Relaxed surfaces of CsBi4O18Rb5Zr4Ba (P2/m)

Miller indices refer to the conventional cell with roughly a = 10.4 Å, b = 6.0 Å, c = 18.7 Å, beta = 90.0°. A slab's termination, or an adsorbate's site, needn't be the most stable one. Unless it was free, the lattice is the bulk crystal's, which may come from another functional.

A (001) slab (2 Ba, 8 Bi, 2 Cs, 36 O, 10 Rb and 8 Zr atoms), relaxed in r2SCAN:
66
Lattice="6.0372 0 0 0 10.4545 0 0 0 33.6411" pbc="T T F"
Bi 0 3.485 8.255
Bi 3.019 8.71 8.277
O 3.019 0.011 9.342
O 1.506 7.823 9.333
O 4.532 7.823 9.333
O 1.483 2.643 9.39
O 4.554 2.643 9.39
O 0 5.189 9.379
Rb 3.019 5.237 9.369
Rb 0 10.444 9.373
Zr 0 6.992 10.542
Zr 3.019 1.721 10.56
Ba 0 3.487 11.735
Rb 3.019 8.709 11.75
O 1.478 0.935 11.764
O 4.559 0.935 11.764
O 3.019 3.485 11.767
O 1.48 6.032 11.756
O 4.557 6.032 11.756
O 0 8.715 11.751
Zr 3.019 5.246 12.832
Zr 0 10.435 12.835
Rb 3.019 1.734 14.038
Rb 0 6.979 14.02
O 0 1.741 14.221
O 1.516 4.35 14.22
O 4.522 4.35 14.22
O 3.019 6.923 14.253
O 1.474 9.614 14.251
O 4.563 9.614 14.251
Bi 3.019 8.716 15.226
Bi 0 3.483 15.265
Cs 0 0 16.821
Cs 3.019 5.227 16.821
Bi 3.019 1.739 18.415
Bi 0 6.972 18.376
O 1.474 0.84 19.39
O 4.563 0.84 19.39
O 3.019 3.531 19.388
O 1.516 6.104 19.421
O 4.522 6.104 19.421
O 0 8.714 19.42
Rb 0 3.475 19.621
Rb 3.019 8.721 19.603
Zr 0 0.019 20.806
Zr 3.019 5.209 20.809
O 0 1.739 21.89
Rb 3.019 1.745 21.891
O 1.48 4.423 21.886
O 4.557 4.423 21.886
Ba 0 6.967 21.906
O 3.019 6.97 21.874
O 1.478 9.52 21.877
O 4.559 9.52 21.877
Zr 0 3.463 23.099
Zr 3.019 8.734 23.081
Rb 0 0.011 24.268
O 1.506 2.631 24.308
O 4.532 2.631 24.308
Rb 3.019 5.217 24.272
O 0 5.265 24.262
O 1.483 7.812 24.251
O 4.554 7.812 24.251
O 3.019 10.443 24.299
Bi 3.019 1.744 25.364
Bi 0 6.969 25.387

A (101) slab (8 Ba, 32 Bi, 8 Cs, 144 O, 40 Rb and 32 Zr atoms), relaxed in r2SCAN:
264
Lattice="12.0743 0 0 0 21.5424 0 0 0 34.6638" pbc="T T F"
Rb 3 3.771 8.013
Rb 9.074 3.771 8.013
Cs 0 21.194 8.001
O 6.037 3.756 8.119
O 0 2.735 8.373
O 3.035 6.332 8.829
O 9.039 6.332 8.829
Ba 0 6.428 8.938
Ba 6.037 6.446 8.855
Rb 3.019 9.163 8.997
Rb 9.056 9.163 8.997
O 0 8.902 9.162
O 6.037 8.992 9.176
Bi 6.037 11.92 9.598
Bi 0 11.95 9.572
O 4.541 16.312 9.945
O 7.533 16.312 9.945
Bi 6.037 3.181 10.043
O 4.449 13.334 10.025
O 7.626 13.334 10.025
O 1.56 13.369 10.001
O 10.515 13.369 10.001
O 1.505 16.388 9.964
O 10.569 16.388 9.964
O 1.393 19.394 9.959
O 10.682 19.394 9.959
Zr 3.014 15.035 10.109
Zr 9.061 15.035 10.109
O 4.594 19.225 10.167
O 7.481 19.225 10.167
Bi 3.078 20.573 10.237
Bi 8.996 20.573 10.237
Zr 6.037 17.706 10.311
Zr 0 17.76 10.282
Bi 0 3.071 10.361
O 1.494 4.49 10.453
O 10.581 4.49 10.453
O 4.522 4.467 10.606
O 7.552 4.467 10.606
Zr 3.03 6.07 10.769
Zr 9.044 6.07 10.769
O 1.344 10.687 11.039
O 10.73 10.687 11.039
O 1.484 7.436 11.071
O 4.55 7.446 11.07
O 7.524 7.446 11.07
O 10.59 7.436 11.071
Zr 0 8.895 11.139
Zr 6.037 8.892 11.146
O 4.691 10.693 11.081
O 7.383 10.693 11.081
Bi 3.016 11.997 11.593
Bi 9.059 11.997 11.593
Rb 6.037 14.803 12.002
Rb 0 14.855 11.986
O 3.014 14.88 12.064
O 9.06 14.88 12.064
O 0 17.774 12.213
O 6.037 17.652 12.252
Rb 3.019 17.816 12.299
Rb 9.055 17.816 12.299
O 3.008 20.83 12.293
O 9.066 20.83 12.293
Rb 6.037 20.664 12.446
Cs 3.074 2.44 12.502
Cs 9.001 2.44 12.502
Rb 0 20.704 12.451
Rb 6.037 5.828 12.894
Rb 0 5.857 12.912
O 2.993 5.533 12.982
O 9.081 5.533 12.982
Rb 3.021 8.709 13.306
Rb 9.054 8.709 13.306
O 0 8.789 13.383
O 6.037 8.786 13.392
Rb 0 11.54 13.742
Rb 6.037 11.534 13.75
O 3.023 11.553 13.78
O 9.051 11.553 13.78
Bi 3.008 14.794 14.177
Bi 9.067 14.794 14.177
O 1.479 16.191 14.314
O 10.595 16.191 14.314
O 4.552 16.162 14.357
O 7.523 16.162 14.357
Zr 0 17.735 14.358
Zr 6.037 17.715 14.363
O 4.555 19.212 14.448
O 7.52 19.212 14.448
O 1.482 19.226 14.451
O 10.592 19.226 14.451
O 1.522 0.663 14.637
O 4.52 0.658 14.631
O 7.554 0.658 14.631
O 10.552 0.663 14.637
Zr 3.02 20.587 14.591
Zr 9.055 20.587 14.591
Bi 0 2.004 14.923
Bi 6.037 1.998 14.933
Bi 3.013 5.612 15.016
Bi 9.062 5.612 15.016
O 1.472 6.921 15.327
O 4.561 6.915 15.318
O 7.513 6.915 15.318
O 10.603 6.921 15.327
Zr 0 8.533 15.371
Zr 6.037 8.523 15.372
O 1.471 9.93 15.772
O 4.567 9.925 15.779
O 7.508 9.925 15.779
O 10.604 9.93 15.772
Zr 3.021 11.325 15.798
Zr 9.053 11.325 15.798
O 1.51 12.862 16.01
O 4.526 12.864 16.01
O 7.548 12.864 16.01
O 10.564 12.862 16.01
Bi 0 14.288 16.185
Bi 6.037 14.291 16.192
O 0 17.646 16.41
O 6.037 17.636 16.423
Rb 3.016 17.664 16.39
Rb 9.058 17.664 16.39
O 3.021 20.51 16.623
O 9.053 20.51 16.623
Ba 0 20.51 16.751
Ba 6.037 20.5 16.752
O 6.037 1.939 16.964
O 0 1.958 16.959
Rb 3.017 1.818 17.101
Rb 9.057 1.818 17.101
Cs 0 5.072 17.337
Cs 6.037 5.071 17.327
Rb 3.02 8.326 17.562
Rb 9.054 8.326 17.562
O 0 8.204 17.699
O 6.037 8.185 17.705
Ba 0 11.186 17.911
Ba 6.037 11.176 17.913
O 3.016 11.176 18.041
O 9.059 11.176 18.041
O 0 14.05 18.24
Rb 3.021 14.022 18.274
O 6.037 14.04 18.254
Rb 9.054 14.022 18.274
Bi 0 17.395 18.472
Bi 6.037 17.398 18.479
O 1.511 18.822 18.654
O 4.527 18.824 18.654
O 7.547 18.824 18.654
O 10.563 18.822 18.654
O 1.471 0.218 18.885
O 4.566 0.214 18.891
O 7.508 0.214 18.891
O 10.604 0.218 18.885
Zr 3.016 20.361 18.865
Zr 9.058 20.361 18.865
Zr 0 1.62 19.292
Zr 6.037 1.611 19.293
O 1.476 3.228 19.346
O 4.565 3.222 19.337
O 7.509 3.222 19.337
O 10.599 3.228 19.346
Bi 3.024 4.532 19.648
Bi 9.05 4.532 19.648
Bi 0 8.146 19.731
Bi 6.037 8.139 19.741
O 1.517 9.486 20.032
O 4.515 9.48 20.026
O 7.559 9.48 20.026
O 10.557 9.486 20.032
Zr 3.018 11.099 20.073
Zr 9.057 11.099 20.073
O 1.482 12.473 20.216
O 4.555 12.459 20.213
O 7.519 12.459 20.213
O 10.592 12.473 20.216
Zr 0 13.971 20.301
Zr 6.037 13.951 20.306
O 1.486 15.524 20.307
O 10.589 15.524 20.307
O 4.558 15.495 20.35
O 7.516 15.495 20.35
Bi 3.03 16.892 20.486
Bi 9.045 16.892 20.486
O 3.014 20.133 20.884
Rb 6.037 20.146 20.921
O 9.06 20.133 20.884
Rb 0 20.152 20.913
O 0 1.358 21.272
O 6.037 1.355 21.281
Rb 3.017 1.434 21.358
Rb 9.058 1.434 21.358
O 3.044 4.61 21.682
O 9.03 4.61 21.682
Rb 0 4.316 21.769
Rb 6.037 4.286 21.752
Cs 2.963 7.704 22.162
Cs 9.111 7.704 22.162
Rb 0 11.022 22.218
Rb 6.037 10.981 22.212
O 3.029 10.856 22.371
O 9.045 10.856 22.371
Rb 3.018 13.87 22.365
Rb 9.056 13.87 22.365
O 0 14.034 22.412
O 6.037 13.912 22.451
O 3.023 16.806 22.6
O 9.052 16.806 22.6
Rb 6.037 16.831 22.678
Rb 0 16.883 22.662
Bi 3.021 19.689 23.071
Bi 9.053 19.689 23.071
Zr 6.037 1.248 23.524
Zr 0 1.252 23.518
O 1.487 2.698 23.593
O 4.553 2.708 23.592
O 7.521 2.708 23.592
O 10.587 2.698 23.593
O 1.346 20.993 23.582
O 4.693 20.999 23.625
O 7.381 20.999 23.625
O 10.728 20.993 23.582
Zr 3.007 4.074 23.895
Zr 9.067 4.074 23.895
O 1.515 5.676 24.058
O 10.559 5.676 24.058
O 4.543 5.653 24.21
O 7.531 5.653 24.21
Bi 6.037 7.072 24.303
Bi 2.959 11.113 24.426
Bi 9.115 11.113 24.426
Zr 6.037 13.926 24.382
Zr 0 13.98 24.353
O 1.443 12.461 24.497
O 10.631 12.461 24.497
Bi 0 6.963 24.621
Zr 3.023 16.651 24.554
Zr 9.051 16.651 24.554
O 1.588 18.352 24.639
O 10.486 18.352 24.639
O 4.644 12.292 24.704
O 7.43 12.292 24.704
O 4.532 15.298 24.699
O 7.542 15.298 24.699
O 1.496 15.374 24.719
O 10.578 15.374 24.719
O 4.478 18.317 24.663
O 7.597 18.317 24.663
Bi 6.037 19.736 25.092
Bi 0 19.766 25.065
O 0 1.151 25.488
O 6.037 1.241 25.502
Rb 3.019 0.981 25.667
Rb 9.056 0.981 25.667
Ba 6.037 3.716 25.726
Ba 0 3.698 25.809
O 3.002 3.812 25.835
O 9.072 3.812 25.835
O 6.037 7.409 26.291
O 0 6.387 26.545
Rb 3.037 6.373 26.651
Rb 9.037 6.373 26.651
Cs 6.037 10.492 26.662
